Relaxed structures: P42/mnm V8N(100) on I-42d CuGaTe2(110)

4 cells of V8N(100) on 2 of CuGaTe2(110), with [010] along [1-10]; the film is strained by +1.3% and −2.1% in the plane and +0.7% along its normal. The learned potential PET-MAD placed the film on the substrate, for up to three pairs of terminations. DFT then relaxed up to 6 Å on each side of the interface, with the rest of the substrate held and the rest of the film rigid, and the same atoms of each slab alone.

The interface (22 Cu, 22 Ga, 12 N, 44 Te and 96 V atoms), relaxed in r2SCAN+rVV10:
196
Lattice="4.9109 6.925 0 -9.7651 6.925 0 0 0 48" pbc="T T F"
Te -5.002 6.11 6.536
Te 2.336 6.11 6.536
Te -0.088 2.702 6.818
Te -2.515 9.627 6.818
Cu -5.235 3.822 7.51
Cu 2.103 3.822 7.51
Ga -2.907 7.133 7.48
Ga 4.431 7.133 7.48
Cu -5.907 6.836 8.831
Cu 1.431 6.836 8.831
Ga -1.241 3.525 9.016
Te -6.102 9.444 8.982
Te 1.236 9.444 8.982
Ga -3.668 10.45 9.016
Te -8.438 6.148 9.074
Te -1.1 6.148 9.074
Cu 0 0.014 11.124
Te -4.848 6.083 11.065
Te 2.49 6.083 11.065
Cu -2.427 6.939 11.124
Ga -7.308 10.366 11.129
Ga 0.03 10.366 11.129
Te -0.034 2.576 11.18
Te -2.461 9.501 11.18
Te -1.235 6.019 13.204
Te -3.662 12.944 13.204
Te -3.634 2.637 13.302
Cu -1.214 3.462 13.253
Ga -6.096 6.925 13.253
Ga 1.242 6.925 13.253
Te -6.061 9.562 13.302
Cu -3.641 10.387 13.253
Te 0.035 2.637 15.326
Te -2.392 9.562 15.326
Ga 0 0 15.375
Cu -4.883 3.463 15.375
Cu 2.455 3.463 15.375
Te -4.904 6.019 15.424
Te 2.434 6.02 15.424
Ga -2.427 6.925 15.375
Te -6.117 9.482 17.449
Te 1.221 9.482 17.449
Ga -1.214 3.462 17.497
Te -8.516 6.099 17.546
Te -1.178 6.099 17.546
Cu -6.096 6.925 17.497
Cu 1.242 6.925 17.497
Ga -3.641 10.387 17.497
Cu 0 0 19.62
Ga -4.883 3.463 19.62
Ga 2.455 3.463 19.62
Te -4.847 6.099 19.571
Te 2.491 6.099 19.571
Cu -2.427 6.925 19.62
Te -0.021 2.557 19.669
Te -2.448 9.482 19.669
Cu -1.214 3.462 21.742
Te -1.235 6.019 21.693
Ga -6.096 6.925 21.742
Ga 1.242 6.925 21.742
Cu -3.641 10.387 21.742
Te -3.662 12.944 21.693
Te -3.634 2.637 21.791
Te -6.061 9.562 21.791
Te 0.038 2.613 23.773
Cu 2.426 3.459 23.833
Te -2.402 9.538 23.792
Cu -0.025 10.4 23.815
Te -4.914 6.009 23.907
Te 2.432 5.984 23.895
Ga -2.42 6.901 23.9
Ga -4.856 13.821 23.886
Ga -1.371 3.44 25.829
Cu 1.168 6.833 25.915
Cu -6.172 6.976 25.889
Te 1.124 9.375 25.868
Te -6.173 9.511 25.945
Ga -3.717 10.389 25.897
Te -8.572 6.106 26.111
Te -1.256 6.073 26.134
Te -0.063 2.659 28.04
Te -4.979 6.097 28.019
Te 2.216 6.006 28.198
Te -2.608 9.476 28.204
Cu -4.91 13.505 28.302
Cu -2.315 6.804 28.418
Ga 0.801 9.632 28.427
Ga -6.372 10.088 28.494
V -1.582 3.357 30.047
V -3.75 4.971 30.043
V -6.464 6.771 30.065
V -8.661 8.341 30.05
V 3.514 7.78 30.188
V -1.3 11.193 30.18
V 1.102 4.262 30.347
V 3.687 5.217 30.378
V 1.069 7.029 30.378
V -3.778 7.75 30.363
V -1.208 8.605 30.375
V -3.804 10.481 30.366
V -3.749 12.914 30.451
V -1.306 6.055 30.664
V 1.129 9.52 30.71
V -6.179 9.523 30.765
N 1.719 2.61 31.397
N -0.658 4.322 31.372
N -3.153 6.095 31.415
N -5.553 7.779 31.385
V -0.043 2.664 32.348
V -4.921 6.138 32.367
V 4.808 6.947 32.42
V -7.361 7.851 32.442
V -2.476 12.116 32.428
V -2.45 4.43 32.458
V 2.44 6.155 32.484
V 2.432 8.663 32.482
V -2.446 9.622 32.486
V -0.086 10.447 32.481
V -0.014 7.868 32.577
V -4.893 11.352 32.571
V 2.49 3.716 32.777
V 0.122 5.402 32.758
V -2.377 7.196 32.766
V -4.766 8.864 32.783
V -1.149 1.094 34.407
V -3.582 2.846 34.441
V -6.036 4.561 34.411
V -8.476 6.295 34.422
V 1.186 1.81 34.672
V -1.242 3.545 34.671
V -3.691 5.286 34.674
V -6.132 7.004 34.668
V 1.148 4.336 34.752
V 3.646 5.284 34.8
V -1.288 6.069 34.759
V 1.207 7.013 34.799
V -3.736 7.803 34.756
V -1.233 8.743 34.805
V -6.184 9.525 34.761
V -3.671 10.473 34.802
N 2.983 6.929 35.777
N 0.542 8.66 35.777
N -1.899 10.391 35.777
N -4.341 12.123 35.777
V -0.09 2.59 36.785
V -2.532 4.321 36.785
V -4.973 6.053 36.785
V 4.757 6.844 36.755
V -7.414 7.784 36.785
V 2.316 8.575 36.755
V -0.126 10.306 36.755
V -2.567 12.037 36.755
V 2.303 3.384 36.894
V -0.138 5.115 36.894
V -2.579 6.847 36.894
V -5.021 8.578 36.894
V 2.198 5.825 37.121
V -0.243 7.556 37.121
V -2.684 9.287 37.121
V -5.126 11.019 37.121
V 1.001 1.548 38.779
V -1.44 3.279 38.779
V -3.881 5.01 38.779
V -6.323 6.741 38.779
V 3.538 7.713 38.992
V 1.096 9.444 38.992
V -1.345 11.175 38.992
V -3.786 12.906 38.992
V 3.558 5.157 39.078
V 1.116 6.888 39.078
V -1.325 8.62 39.078
V -3.766 10.351 39.078
V 1.079 4.253 39.178
V -1.362 5.984 39.178
V -3.803 7.716 39.178
V -6.245 9.447 39.178
N 1.765 2.633 40.253
N -0.676 4.364 40.253
N -3.117 6.095 40.253
N -5.559 7.826 40.253
V -0.131 2.543 40.886
V -2.572 4.274 40.886
V -5.013 6.005 40.886
V -7.454 7.736 40.886
V 4.78 6.882 41.039
V 2.338 8.613 41.039
V -0.103 10.344 41.039
V -2.544 12.076 41.039
V 2.391 6.104 41.091
V -0.05 7.835 41.091
V -2.492 9.566 41.091
V -4.933 11.298 41.091
V 2.577 3.779 41.516
V 0.135 5.51 41.516
V -2.306 7.242 41.516
V -4.747 8.973 41.516

The strained slab of P42/mnm V8N(100) alone (12 N and 96 V atoms), relaxed in r2SCAN+rVV10:
108
Lattice="4.9109 6.925 0 -9.7651 6.925 0 0 0 25.6" pbc="T T F"
V 0.931 1.457 7.038
V -1.51 3.188 7.038
V -3.951 4.92 7.038
V -6.392 6.65 7.038
V 3.607 5.229 7.478
V 1.166 6.96 7.478
V 3.55 7.735 7.499
V -1.275 8.692 7.478
V 1.109 9.467 7.5
V -3.717 10.422 7.478
V -1.332 11.198 7.499
V -3.774 12.929 7.499
V 1.185 4.401 7.645
V -1.256 6.132 7.645
V -3.697 7.864 7.645
V -6.139 9.595 7.645
N 1.722 2.571 8.324
N -0.719 4.302 8.324
N -3.16 6.034 8.324
N -5.602 7.765 8.324
V -0.044 2.667 9.387
V -2.486 4.398 9.387
V -4.927 6.129 9.387
V -7.368 7.86 9.387
V 4.827 6.948 9.506
V 2.386 8.68 9.507
V -0.056 10.411 9.507
V -2.497 12.142 9.507
V 2.414 6.133 9.585
V -0.027 7.864 9.586
V -2.469 9.595 9.585
V -4.91 11.327 9.585
V 2.492 3.656 9.78
V 0.051 5.388 9.78
V -2.391 7.119 9.78
V -4.832 8.85 9.78
V -1.163 1.088 11.449
V -3.604 2.819 11.449
V -6.046 4.551 11.449
V -8.487 6.282 11.449
V 1.183 1.81 11.678
V -1.258 3.541 11.678
V -3.699 5.272 11.678
V -6.141 7.003 11.678
V 1.129 4.321 11.776
V 3.63 5.261 11.833
V -1.312 6.052 11.776
V 1.189 6.992 11.833
V -3.753 7.783 11.776
V -1.252 8.724 11.833
V -6.195 9.514 11.776
V -3.694 10.455 11.833
N 2.967 6.913 12.804
N 0.526 8.644 12.804
N -1.915 10.376 12.804
N -4.356 12.107 12.804
V -0.106 2.574 13.813
V -2.547 4.306 13.813
V -4.989 6.037 13.813
V 4.741 6.828 13.783
V -7.43 7.768 13.813
V 2.3 8.559 13.783
V -0.141 10.29 13.783
V -2.583 12.021 13.783
V 2.288 3.368 13.922
V -0.154 5.099 13.922
V -2.595 6.831 13.922
V -5.036 8.562 13.922
V 2.182 5.809 14.148
V -0.259 7.54 14.148
V -2.7 9.272 14.148
V -5.141 11.003 14.148
V 0.986 1.532 15.807
V -1.456 3.263 15.807
V -3.897 4.994 15.807
V -6.338 6.725 15.807
V 3.522 7.697 16.019
V 1.081 9.428 16.019
V -1.361 11.159 16.019
V -3.802 12.89 16.019
V 3.542 5.141 16.105
V 1.101 6.872 16.105
V -1.341 8.604 16.105
V -3.782 10.335 16.105
V 1.064 4.237 16.205
V -1.378 5.968 16.205
V -3.819 7.7 16.205
V -6.26 9.431 16.205
N 1.75 2.617 17.28
N -0.692 4.348 17.28
N -3.133 6.079 17.28
N -5.574 7.811 17.28
V -0.146 2.527 17.914
V -2.587 4.258 17.914
V -5.029 5.989 17.914
V -7.47 7.72 17.914
V 2.375 6.088 18.118
V 4.764 6.866 18.066
V -0.066 7.819 18.118
V 2.322 8.597 18.066
V -2.507 9.55 18.118
V -0.119 10.329 18.066
V -4.949 11.282 18.118
V -2.56 12.06 18.066
V 2.561 3.763 18.544
V 0.12 5.494 18.544
V -2.322 7.226 18.544
V -4.763 8.957 18.544

The interface (22 Cu, 22 Ga, 12 N, 44 Te and 96 V atoms), relaxed in r2SCAN+rVV10:
196
Lattice="4.9109 6.925 0 -9.7651 6.925 0 0 0 50.4" pbc="T T F"
Te -5.002 6.11 7.541
Te 2.336 6.11 7.541
Te -0.088 2.702 7.824
Te -2.515 9.627 7.824
Cu -5.235 3.822 8.515
Cu 2.103 3.822 8.515
Ga -2.907 7.133 8.486
Ga 4.431 7.133 8.486
Cu -5.907 6.836 9.836
Cu 1.431 6.836 9.836
Ga -1.241 3.525 10.021
Te -6.102 9.444 9.987
Te 1.236 9.444 9.987
Ga -3.668 10.45 10.021
Te -8.438 6.148 10.08
Te -1.1 6.148 10.08
Cu 0 0.014 12.13
Te -4.848 6.083 12.07
Te 2.49 6.083 12.07
Cu -2.427 6.939 12.13
Ga -7.308 10.366 12.134
Ga 0.03 10.366 12.134
Te -0.034 2.576 12.185
Te -2.461 9.501 12.185
Te -1.235 6.019 14.209
Te -3.662 12.944 14.209
Te -3.634 2.637 14.307
Cu -1.214 3.462 14.258
Ga -6.096 6.925 14.258
Ga 1.242 6.925 14.258
Te -6.061 9.562 14.307
Cu -3.641 10.387 14.258
Te 0.035 2.637 16.332
Te -2.392 9.562 16.332
Ga 0 0 16.38
Cu -4.883 3.463 16.38
Cu 2.455 3.463 16.38
Te -4.904 6.019 16.429
Te 2.434 6.02 16.429
Ga -2.427 6.925 16.38
Ga -1.214 3.462 18.503
Cu -6.096 6.925 18.503
Cu 1.242 6.925 18.503
Te -6.117 9.482 18.454
Te 1.221 9.482 18.454
Ga -3.641 10.387 18.503
Te -8.516 6.099 18.552
Te -1.178 6.099 18.552
Cu 0 0 20.625
Ga -4.883 3.463 20.625
Ga 2.455 3.463 20.625
Te -4.847 6.099 20.576
Te 2.491 6.099 20.576
Cu -2.427 6.925 20.625
Te -0.021 2.557 20.674
Te -2.448 9.482 20.674
Cu -1.214 3.462 22.748
Te -1.235 6.019 22.699
Ga -6.096 6.925 22.748
Ga 1.242 6.925 22.748
Cu -3.641 10.387 22.748
Te -3.662 12.944 22.699
Te -3.634 2.637 22.796
Te -6.061 9.562 22.796
Te -2.29 9.493 24.69
Ga -0.05 0.117 24.802
Cu 2.417 3.468 24.837
Te -0.02 2.728 24.864
Te -4.818 5.928 24.891
Te 2.407 6.034 24.874
Ga -2.354 6.865 24.981
Cu 0.123 10.279 25.04
Cu -6.176 7.267 26.467
Ga -3.892 10.4 26.535
Te -8.391 6.084 26.816
Cu 1.068 7.096 26.778
Te -6.277 9.658 27.02
Ga -1.231 3.397 27.163
Te -3.715 2.641 27.329
Te -1.224 6.082 27.364
Te -2.29 9.658 28.511
Te 2.411 5.843 28.599
Cu 4.765 6.868 28.603
Te 0.317 2.43 29.168
Te -5.796 7.248 29.892
Ga -3.73 4.995 30.25
Cu -1.374 5.923 30.199
V 1.066 9.342 30.221
V 3.282 7.912 30.403
V -8.4 6.189 30.543
Ga -6.268 9.972 30.516
V -1.342 11.349 30.454
V 1.034 6.854 30.611
V -1.047 8.787 30.641
V -3.609 10.688 30.562
V 3.837 5.56 30.762
V 0.093 2.763 31.982
V -2.259 4.425 32.131
V -7.247 7.975 32.13
V -4.794 6.281 32.22
V -2.406 6.94 32.386
V -4.816 8.692 32.403
V -0.009 5.234 32.468
V -2.426 9.535 32.534
V 0.004 0.068 32.643
V -4.897 3.54 32.568
V 2.363 6.078 32.608
V -0.044 7.809 32.622
V 2.401 8.668 32.607
V -4.892 11.248 32.606
V 2.339 3.53 32.67
V -7.36 5.23 32.684
N -0.656 1.781 33.468
N -3.092 3.471 33.526
N -5.524 5.203 33.574
N -7.954 6.972 33.582
V 1.105 1.69 34.501
V -1.3 3.393 34.486
V -3.725 5.129 34.508
V -1.291 6.049 34.545
V -6.191 6.866 34.529
V -3.704 7.776 34.516
V 1.147 4.319 34.6
V -6.138 9.494 34.559
V 3.596 5.122 34.671
V 1.131 6.86 34.676
V -1.311 8.582 34.66
V -3.743 10.317 34.656
V 3.486 7.599 34.893
V 1.042 9.311 34.896
V -1.384 11.035 34.923
V -3.831 12.775 34.931
V 2.249 3.25 36.532
V -0.192 4.981 36.532
V -2.634 6.712 36.532
V -5.075 8.443 36.532
V -0.093 2.539 36.796
V -2.534 4.27 36.796
V -4.975 6.002 36.796
V -7.417 7.733 36.796
V 2.36 5.989 36.927
V 4.864 6.931 36.898
V -0.081 7.72 36.927
V 2.423 8.662 36.898
V -2.522 9.451 36.927
V -0.018 10.394 36.898
V -4.964 11.182 36.927
V -2.46 12.125 36.898
N 3.027 4.344 37.905
N 0.586 6.075 37.905
N -1.855 7.806 37.905
N -4.296 9.537 37.905
V 1.179 1.739 38.895
V -1.263 3.471 38.895
V 1.246 4.422 38.864
V -3.704 5.202 38.895
V -1.195 6.153 38.864
V -6.145 6.933 38.895
V -3.637 7.884 38.864
V -6.078 9.616 38.864
V -1.222 0.938 39.023
V -3.664 2.669 39.023
V -6.105 4.4 39.023
V -8.546 6.132 39.023
V 3.793 5.422 39.291
V 1.352 7.154 39.291
V -1.09 8.885 39.291
V -3.531 10.616 39.291
V 0.074 2.769 40.881
V -2.368 4.501 40.881
V -4.809 6.232 40.881
V -7.25 7.963 40.881
V 2.454 3.539 41.055
V 0.012 5.27 41.055
V -2.429 7.002 41.055
V -4.87 8.733 41.055
V 0.043 0.144 41.255
V -2.398 1.875 41.255
V -4.839 3.607 41.255
V -7.28 5.338 41.255
V 2.433 6.099 41.259
V -0.008 7.83 41.259
V -2.45 9.562 41.259
V -4.891 11.293 41.259
N -0.727 1.646 42.381
N -3.168 3.377 42.381
N -5.609 5.108 42.381
N -8.051 6.84 42.381
V 1.199 1.773 42.911
V -1.243 3.504 42.911
V 1.223 4.387 42.944
V -3.684 5.235 42.911
V -1.219 6.118 42.944
V -6.125 6.966 42.911
V -3.66 7.849 42.944
V -6.101 9.581 42.944

The strained slab of P42/mnm V8N(100) alone (12 N and 96 V atoms), relaxed in r2SCAN+rVV10:
108
Lattice="4.9109 6.925 0 -9.7651 6.925 0 0 0 25.6" pbc="T T F"
V 3.281 7.973 6.589
V 0.84 9.704 6.589
V -1.602 11.434 6.589
V -4.043 13.166 6.589
V 1.408 7.114 6.657
V -1.034 8.844 6.658
V -3.475 10.575 6.658
V -5.915 12.307 6.657
V 0.094 2.765 8.12
V -2.347 4.496 8.12
V -4.788 6.228 8.12
V -7.229 7.96 8.12
V 2.441 3.499 8.448
V 0 5.23 8.448
V -2.441 6.962 8.448
V -4.882 8.693 8.448
V 2.415 6.029 8.599
V -0.026 7.761 8.599
V -2.467 9.492 8.599
V -4.909 11.223 8.599
V 4.817 6.944 8.714
V 2.376 8.675 8.714
V -0.065 10.406 8.714
V -2.506 12.137 8.714
N -0.664 1.79 9.553
N -3.105 3.521 9.553
N -5.546 5.252 9.553
N -7.988 6.983 9.553
V 1.139 1.709 10.504
V -1.302 3.44 10.504
V -3.743 5.171 10.504
V -6.184 6.903 10.504
V 1.147 4.31 10.563
V -1.294 6.042 10.563
V -3.735 7.773 10.563
V -6.177 9.504 10.563
V 3.552 5.113 10.703
V 1.11 6.844 10.702
V -1.331 8.576 10.703
V -3.772 10.307 10.703
V 3.487 7.607 10.94
V 1.046 9.338 10.94
V -1.396 11.069 10.94
V -3.837 12.8 10.94
V 2.229 3.259 12.552
V -0.212 4.99 12.552
V -2.653 6.721 12.552
V -5.095 8.453 12.552
V -0.113 2.548 12.816
V -2.554 4.279 12.816
V -4.995 6.011 12.816
V -7.436 7.742 12.816
V 2.34 5.998 12.946
V 4.844 6.94 12.917
V -0.101 7.729 12.946
V 2.403 8.672 12.917
V -2.542 9.46 12.946
V -0.038 10.403 12.917
V -4.984 11.191 12.946
V -2.479 12.134 12.917
N 3.008 4.353 13.925
N 0.566 6.084 13.925
N -1.875 7.815 13.925
N -4.316 9.547 13.925
V 1.159 1.749 14.914
V -1.283 3.48 14.914
V 1.226 4.431 14.884
V -3.724 5.211 14.914
V -1.215 6.162 14.884
V -6.165 6.942 14.914
V -3.656 7.894 14.884
V -6.098 9.625 14.884
V -1.242 0.947 15.043
V -3.683 2.678 15.043
V -6.125 4.41 15.043
V -8.566 6.141 15.043
V 3.773 5.432 15.31
V 1.332 7.163 15.31
V -1.11 8.894 15.31
V -3.551 10.625 15.31
V 0.054 2.779 16.901
V -2.387 4.51 16.901
V -4.828 6.241 16.901
V -7.27 7.972 16.901
V 2.434 3.548 17.075
V -0.007 5.279 17.075
V -2.449 7.011 17.075
V -4.89 8.742 17.075
V 0.024 0.153 17.275
V -2.418 1.885 17.275
V -4.859 3.616 17.275
V -7.3 5.347 17.275
V 2.413 6.108 17.279
V -0.028 7.84 17.279
V -2.469 9.571 17.279
V -4.911 11.302 17.279
N -0.747 1.655 18.4
N -3.188 3.386 18.4
N -5.629 5.118 18.4
N -8.07 6.849 18.4
V 1.179 1.782 18.93
V -1.262 3.513 18.93
V -3.703 5.244 18.93
V -6.145 6.976 18.93
V 1.203 4.396 18.963
V -1.238 6.127 18.963
V -3.68 7.858 18.963
V -6.121 9.59 18.963

The interface (22 Cu, 22 Ga, 12 N, 44 Te and 96 V atoms), relaxed in r2SCAN+rVV10:
196
Lattice="4.9109 6.925 0 -9.7651 6.925 0 0 0 50.4" pbc="T T F"
Te -5.002 6.11 7.279
Te 2.336 6.11 7.279
Te -0.088 2.702 7.562
Te -2.515 9.627 7.562
Ga -2.907 7.133 8.224
Ga 4.431 7.133 8.224
Cu -5.235 3.822 8.253
Cu 2.103 3.822 8.253
Cu -5.907 6.836 9.574
Cu 1.431 6.836 9.574
Te -6.102 9.444 9.725
Te 1.236 9.444 9.725
Ga -1.241 3.525 9.759
Te -8.438 6.148 9.818
Te -1.1 6.148 9.818
Ga -3.668 10.45 9.759
Te -4.848 6.083 11.808
Te 2.49 6.083 11.808
Cu 0 0.014 11.868
Te -0.034 2.576 11.923
Cu -2.427 6.939 11.868
Te -2.461 9.501 11.923
Ga -7.308 10.366 11.872
Ga 0.03 10.366 11.872
Te -1.235 6.019 13.947
Te -3.662 12.944 13.947
Te -3.634 2.637 14.045
Cu -1.214 3.462 13.996
Ga -6.096 6.925 13.996
Ga 1.242 6.925 13.996
Te -6.061 9.562 14.045
Cu -3.641 10.387 13.996
Ga 0 0 16.118
Te 0.035 2.637 16.07
Cu -4.883 3.463 16.118
Cu 2.455 3.463 16.118
Ga -2.427 6.925 16.118
Te -2.392 9.562 16.07
Te -4.904 6.019 16.167
Te 2.434 6.02 16.167
Ga -1.214 3.462 18.241
Cu -6.096 6.925 18.241
Cu 1.242 6.925 18.241
Te -6.117 9.482 18.192
Te 1.221 9.482 18.192
Ga -3.641 10.387 18.241
Te -8.516 6.099 18.29
Te -1.178 6.099 18.29
Te -4.847 6.099 20.314
Te 2.491 6.099 20.314
Cu 0 0 20.363
Te -0.021 2.557 20.412
Ga -4.883 3.463 20.363
Ga 2.455 3.463 20.363
Cu -2.427 6.925 20.363
Te -2.448 9.482 20.412
Te -1.235 6.019 22.437
Te -3.662 12.944 22.437
Te -3.634 2.637 22.535
Cu -1.214 3.462 22.486
Ga -6.096 6.925 22.486
Ga 1.242 6.925 22.486
Te -6.061 9.562 22.535
Cu -3.641 10.387 22.486
Te -2.323 9.513 24.483
Ga -0.049 0.07 24.564
Te 0.032 2.695 24.554
Cu 2.442 3.495 24.58
Te -4.844 5.928 24.609
Te 2.405 6.048 24.655
Ga -2.368 6.883 24.667
Cu 0.107 10.269 24.736
Cu -6.273 7.063 26.286
Cu 1.014 7.29 26.387
Ga -3.653 10.349 26.562
Ga -1.242 3.553 26.716
Te -8.531 6.069 26.706
Te -6.13 9.505 26.654
Te -1.24 6.204 26.919
Te -3.7 2.809 27.02
Te 2.442 6.742 28.584
Te -1.905 10.04 28.601
Te 0.134 2.648 28.836
Cu -4.917 12.394 28.788
Ga -7.033 10.507 28.987
Te -6.054 7.332 30.253
V 0.926 9.421 30.259
V -1.029 0.833 30.591
Cu -1.511 3.464 30.615
Ga -3.631 5.006 30.56
V -6.242 4.597 30.695
V -8.48 6.217 30.73
V -1.333 8.556 30.737
V -3.74 10.453 30.743
V 3.482 5.189 30.778
V 1.036 6.916 30.775
N 1.661 5.143 31.529
N -0.775 6.841 31.451
N -3.175 8.673 31.486
N -5.557 10.434 31.547
V -4.862 8.863 32.519
V -2.475 1.863 32.562
V -0.018 2.669 32.561
V -4.92 3.593 32.595
V 2.488 3.68 32.613
V 0.017 5.369 32.578
V -4.898 6.185 32.554
V -2.45 7.104 32.555
V -7.444 7.944 32.558
V -0.033 0.155 32.709
V -2.49 4.382 32.664
V -7.338 5.364 32.722
V 2.523 6.378 32.893
V 0.07 8.053 32.865
V -2.334 9.827 32.875
V -4.766 11.563 32.938
V -1.143 3.733 34.524
V -6.031 7.213 34.538
V 1.297 2.025 34.554
V -3.597 5.483 34.552
V 1.192 4.474 34.81
V -1.244 6.203 34.807
V -3.679 7.925 34.795
V -6.126 9.655 34.807
V -1.259 1.014 34.924
V -3.692 2.747 34.89
V -6.137 4.467 34.922
V 3.584 5.265 34.902
V -8.585 6.204 34.932
V 1.152 7.001 34.877
V -1.285 8.719 34.874
V -3.722 10.449 34.889
N 0.512 0.92 35.896
N -1.932 2.649 35.886
N -4.368 4.37 35.891
N -6.805 6.114 35.894
V -0.148 2.568 36.867
V 2.356 3.509 36.897
V -2.59 4.3 36.867
V -0.085 5.24 36.897
V -5.031 6.031 36.867
V -2.526 6.971 36.897
V -7.472 7.762 36.867
V -4.967 8.703 36.897
V 2.309 6.044 36.999
V -0.132 7.775 36.999
V -2.573 9.507 36.999
V -5.014 11.238 36.999
V 4.649 6.755 37.261
V 2.208 8.487 37.261
V -0.233 10.218 37.261
V -2.675 11.949 37.261
V 0.985 4.174 38.869
V -1.456 5.905 38.869
V -3.898 7.637 38.869
V -6.339 9.368 38.869
V 1.06 1.69 39.094
V -1.381 3.421 39.094
V -3.823 5.152 39.094
V -6.264 6.883 39.094
V 3.528 5.178 39.275
V 1.087 6.91 39.275
V 3.554 7.795 39.256
V -1.355 8.641 39.275
V 1.112 9.526 39.256
V -3.796 10.372 39.275
V -1.329 11.257 39.256
V -3.77 12.989 39.256
N 1.769 5.284 40.246
N -0.673 7.015 40.246
N -3.114 8.746 40.246
N -5.555 10.477 40.246
V -0.108 2.638 41.166
V 2.348 3.518 41.167
V -2.549 4.369 41.166
V -0.093 5.249 41.167
V -4.991 6.1 41.166
V -2.534 6.98 41.167
V -7.432 7.832 41.166
V -4.975 8.711 41.167
V 4.807 6.979 41.329
V 2.366 8.71 41.329
V -0.075 10.441 41.329
V -2.516 12.173 41.329
V 2.461 6.26 41.705
V 0.02 7.992 41.705
V -2.421 9.723 41.705
V -4.863 11.454 41.705
V 1.157 1.845 43.08
V -1.284 3.576 43.08
V -3.726 5.308 43.08
V -6.167 7.039 43.08
V 1.052 4.263 43.17
V -1.389 5.994 43.17
V -3.831 7.725 43.17
V -6.272 9.456 43.17

The strained slab of P42/mnm V8N(100) alone (12 N and 96 V atoms), relaxed in r2SCAN+rVV10:
108
Lattice="4.9109 6.925 0 -9.7651 6.925 0 0 0 25.6" pbc="T T F"
V -1.264 0.963 6.649
V -3.706 2.694 6.649
V -6.147 4.425 6.649
V 3.65 5.307 6.648
V -8.588 6.157 6.649
V 1.209 7.038 6.648
V -1.232 8.769 6.648
V -3.673 10.501 6.648
N 1.717 5.167 7.204
N -0.725 6.899 7.204
N -3.166 8.63 7.204
N -5.607 10.361 7.204
V -0.025 2.711 8.309
V 2.477 3.654 8.315
V -2.466 4.442 8.309
V 0.036 5.385 8.315
V -4.908 6.174 8.309
V -2.405 7.117 8.315
V -7.349 7.905 8.309
V -4.846 8.848 8.315
V -0.017 0.137 8.539
V -2.458 1.868 8.539
V -4.9 3.599 8.539
V -7.341 5.33 8.539
V 2.523 6.305 8.699
V 0.082 8.036 8.699
V -2.36 9.767 8.699
V -4.801 11.499 8.699
V 1.303 1.997 10.289
V -1.138 3.729 10.289
V -3.579 5.46 10.289
V -6.021 7.191 10.289
V 1.204 4.443 10.563
V -1.238 6.174 10.563
V -3.679 7.906 10.563
V -6.12 9.637 10.563
V -1.246 0.993 10.748
V -3.687 2.724 10.748
V -6.128 4.456 10.748
V 3.602 5.242 10.698
V -8.569 6.187 10.748
V 1.161 6.974 10.698
V -1.28 8.705 10.698
V -3.721 10.436 10.698
N 0.542 0.925 11.681
N -1.899 2.657 11.681
N -4.341 4.388 11.681
N -6.782 6.119 11.681
V -0.125 2.57 12.653
V 2.38 3.51 12.683
V -2.567 4.301 12.653
V -0.062 5.242 12.683
V -5.008 6.032 12.653
V -2.503 6.973 12.683
V -7.449 7.764 12.653
V -4.944 8.704 12.683
V 2.332 6.046 12.785
V -0.109 7.777 12.785
V -2.55 9.508 12.785
V -4.991 11.239 12.785
V 4.672 6.757 13.047
V 2.231 8.488 13.047
V -0.21 10.219 13.047
V -2.651 11.951 13.047
V 1.008 4.176 14.655
V -1.433 5.907 14.655
V -3.875 7.638 14.655
V -6.316 9.37 14.655
V 1.083 1.691 14.88
V -1.358 3.422 14.88
V -3.8 5.154 14.88
V -6.241 6.885 14.88
V 3.577 7.796 15.042
V 1.136 9.528 15.042
V -1.306 11.259 15.042
V -3.747 12.99 15.042
V 3.551 5.18 15.062
V 1.11 6.911 15.062
V -1.332 8.642 15.062
V -3.773 10.374 15.062
N 1.792 5.285 16.032
N -0.649 7.017 16.032
N -3.091 8.748 16.032
N -5.532 10.479 16.032
V -0.085 2.639 16.951
V 2.372 3.519 16.953
V -2.526 4.371 16.951
V -0.07 5.251 16.953
V -4.967 6.102 16.951
V -2.511 6.982 16.953
V -7.409 7.833 16.951
V -4.952 8.713 16.953
V 4.83 6.981 17.115
V 2.389 8.712 17.115
V -0.052 10.443 17.115
V -2.493 12.174 17.115
V 2.484 6.262 17.491
V 0.043 7.993 17.491
V -2.398 9.725 17.491
V -4.84 11.456 17.491
V 1.18 1.847 18.866
V -1.261 3.578 18.866
V -3.703 5.309 18.866
V -6.144 7.041 18.866
V 1.075 4.264 18.956
V -1.366 5.995 18.956
V -3.808 7.727 18.956
V -6.249 9.458 18.956
